Relaxed structures from a DFT study of these cases:
- rutile TiO2 with 2 La for Ti and 2 interstitial Li in 8 formula units; lowest arrangement found, stress-free
- anatase TiO2 with 2 La for Ti and 2 interstitial Li in 8 formula units; lowest arrangement found, stress-free

They can include metastable forms, forms that only their symmetry keeps from distorting, and reference structures, such as a clean host or a free molecule. Many lattices were held, and may come from another functional. Learned potentials proposed many of the starting structures, and made any amorphous part.

A crystal, started in the rutile structure (2 La, 2 Li, 16 O and 6 Ti atoms), loosely relaxed in PBEsol with the lattice free:
26
Lattice="4.5006 4.4657 0.0158 5.3 -5.2658 0.2689 -5.0856 0.5652 -6.7101" pbc="T T T"
O -1.35 -1.261 -6.318
O 1.404 -3.289 -6.169
O 1.173 1.329 -6.168
O 3.291 -1.41 -6.07
Li -0.047 -2.262 -5.184
Li 2.239 0.005 -5.191
O -1.254 1.21 -5.17
Ti 1.551 2.849 -4.982
O 0.298 4.122 -5.025
Ti 2.764 -2.77 -4.759
O 0.831 -0.845 -4.359
O 3.592 0.834 -4.238
Ti -0.284 0.283 -3.653
O 2.711 3.552 -3.713
O 0.857 1.818 -3.565
O 1.651 -3.516 -3.426
O 3.54 -1.773 -3.327
Ti 4.574 -0.152 -3.207
O -0.668 0.413 -1.749
La 2.217 2.462 -1.713
La 2.834 -3.082 -1.467
O 3.857 0.578 -1.482
O 5.834 -1.035 -1.354
O 1.278 -1.318 -0.971
Ti 0.272 -0.257 -0.108
Ti 4.717 -0.29 -0.123

A crystal, started in the rutile structure (LaLiTi3O8), loosely relaxed in PBEsol with the lattice free:
{"group": "Cc", "cell": {"a": 14.74, "b": 7.487, "c": 6.1, "beta": 114.22}, "sites": [["La", "4a", 0.2537, 0.3166, 0.5274], ["Li", "4a", 0.0356, 0.4969, 0.5352], ["O", "4a", 0.0392, 0.0258, 0.7856], ["O", "4a", 0.1015, 0.2741, 0.5678], ["O", "4a", 0.1074, 0.284, 0.1361], ["O", "4a", 0.2474, 0.3747, 0.955], ["O", "4a", 0.2524, 0.0417, 0.023], ["O", "4a", 0.3959, 0.2888, 0.4244], ["O", "4a", 0.403, 0.2826, 0.8734], ["O", "4a", 0.4605, 0.0161, 0.2103], ["Ti", "4a", 0.0019, 0.1995, 0.25], ["Ti", "4a", 0.1435, 0.1959, 0.8962], ["Ti", "4a", 0.3706, 0.1886, 0.1244]]}

A crystal, started in the rutile structure (2 La, 2 Li, 16 O and 6 Ti atoms), loosely relaxed in PBEsol with the lattice free:
26
Lattice="5.7362 5.6761 0.7816 4.5367 -4.4817 0.0526 -5.6978 -1.0868 -6.7199" pbc="T T T"
O 0.92 -3.611 -6.142
Li 2.247 -0.159 -5.028
Li -0.308 2.234 -4.965
O -1.234 0.524 -4.808
O 0.42 -1.224 -4.742
Ti 1.625 -2.828 -4.572
O 3.581 1.239 -4.513
O 1.102 3.415 -4.348
Ti 2.585 2.544 -3.706
O 2.754 -1.661 -3.499
Ti -0.794 -0.65 -3.307
O 0.999 -3.682 -3.21
O 3.618 3.701 -2.606
La 4.227 -0.071 -2.469
O 2.047 1.601 -2.292
O 0.443 -1.328 -2.111
O 3.493 -3.747 -1.993
Ti 2.001 -2.483 -1.8
O 2.746 -1.137 -0.862
O 5.936 -0.428 -0.826
O 4.316 1.576 -0.799
Ti 3.033 2.996 -0.741
La 0.724 0.339 -0.437
Ti 5.569 0.934 0.394
O 8.437 -0.533 0.523
O 6.857 2.183 0.453

A crystal, started in the rutile structure (2 La, 2 Li, 16 O and 6 Ti atoms), loosely relaxed in PBEsol with the lattice free:
26
Lattice="4.7187 4.4313 -0.055 5.5767 -5.2942 -0.2734 -4.9279 0.2844 -6.0909" pbc="T T T"
O 1.612 1.318 -6.221
Ti 0.365 -0.299 -6.121
O -1.237 3.259 -5.951
Li 0.413 2.31 -4.964
O 1.319 -1.046 -4.849
O -0.621 0.704 -4.773
Ti 3.066 1.591 -4.841
O 1.103 4.174 -4.834
La 2.917 -3.251 -4.701
O 4.268 0.258 -4.711
O -0.874 -1.664 -3.585
O 1.625 1.328 -3.534
Ti 0.244 -0.081 -3.284
O 3.737 -1.913 -2.861
Ti 4.805 -0.226 -2.849
O 6.329 1.028 -2.833
O -0.915 0.489 -1.983
La 2.441 2.791 -1.786
O 5.968 -1.245 -1.72
Li 5.013 -2.956 -1.587
Ti 2.382 -2.262 -1.562
O 1.211 -0.884 -1.589
O 3.976 0.514 -1.542
O 6.515 -3.684 -0.544
O 3.873 -2.048 -0.198
Ti 0.255 -0.098 -0.027

A crystal, started in the rutile structure (2 La, 2 Li, 16 O and 6 Ti atoms), loosely relaxed in PBEsol with the lattice free:
26
Lattice="5.4728 5.0574 -0.5733 4.6825 -4.2802 -0.0504 -4.6669 -0.0514 -6.1391" pbc="T T T"
Ti 0.296 0.345 -6.431
O -1.204 -1.223 -6.265
O 1.487 -3.047 -6.062
O 4.12 1.571 -5.27
Ti 3.651 3.332 -5.213
O 1.898 3.919 -4.975
O 1.299 -0.523 -4.948
Ti 2.527 -2.047 -4.849
O -0.583 1.053 -4.806
Li 2.74 0.617 -4.563
Li 0.676 2.587 -4.424
O 3.78 -0.812 -3.813
Ti 0.385 0.231 -3.259
La 5.541 1.213 -3.277
O 1.726 1.566 -3.311
O 2.021 -2.628 -3.227
O -0.835 -1.376 -3.142
Ti 3.234 -1.319 -2.079
O 4.14 -3.108 -1.978
O 1.433 -0.649 -1.908
O 5.587 -0.759 -1.722
O 3.63 0.756 -1.729
Ti 2.105 1.991 -1.444
O 5.852 1.846 -0.832
La 5.225 4.466 -0.773
O 3.256 3.07 -0.501

A crystal, started in the rutile structure (LaLiTi3O8), relaxed in PBEsol with the lattice free:
{"group": "Ima2", "cell": {"a": 6.367, "b": 7.405, "c": 13.211}, "sites": [["La", "4b", 0.25, 0.7426, 0.3779], ["Li", "4a", 0, 0, 0.5558], ["O", "4b", 0.25, 0.0539, 0.6411], ["O", "4b", 0.25, 0.0543, 0.4343], ["O", "4b", 0.25, 0.0688, 0.1256], ["O", "4b", 0.25, 0.1025, 0.8675], ["O", "8c", 0.0428, 0.7179, 0.735], ["O", "8c", 0.0441, 0.7322, 0.5269], ["Ti", "4b", 0.25, 0.2234, 0.7302], ["Ti", "4b", 0.25, 0.2294, 0.9907], ["Ti", "4b", 0.25, 0.6698, 0.6318]]}

A crystal, started in the rutile structure (LaLiTi3O8), relaxed in r2SCAN+rVV10 with the lattice free:
{"group": "Ima2", "cell": {"a": 6.361, "b": 7.373, "c": 13.299}, "sites": [["La", "4b", 0.25, 0.7446, 0.3777], ["Li", "4a", 0, 0, 0.5557], ["O", "4b", 0.25, 0.0493, 0.6419], ["O", "4b", 0.25, 0.0561, 0.4347], ["O", "4b", 0.25, 0.0681, 0.1252], ["O", "4b", 0.25, 0.1014, 0.8674], ["O", "8c", 0.0417, 0.7176, 0.7348], ["O", "8c", 0.0436, 0.7324, 0.5273], ["Ti", "4b", 0.25, 0.2215, 0.7295], ["Ti", "4b", 0.25, 0.2266, 0.9906], ["Ti", "4b", 0.25, 0.6716, 0.6318]]}

A crystal, started in the rutile structure (LaLiTi3O8), relaxed in LDA with the lattice free:
{"group": "Ima2", "cell": {"a": 6.309, "b": 7.256, "c": 13.169}, "sites": [["La", "4b", 0.25, 0.7442, 0.3777], ["Li", "4a", 0, 0, 0.5543], ["O", "4b", 0.25, 0.0451, 0.6412], ["O", "4b", 0.25, 0.0535, 0.4362], ["O", "4b", 0.25, 0.07, 0.1259], ["O", "4b", 0.25, 0.1014, 0.8671], ["O", "8c", 0.0419, 0.7188, 0.7349], ["O", "8c", 0.0438, 0.731, 0.5271], ["Ti", "4b", 0.25, 0.2198, 0.7293], ["Ti", "4b", 0.25, 0.2253, 0.9912], ["Ti", "4b", 0.25, 0.6735, 0.6319]]}
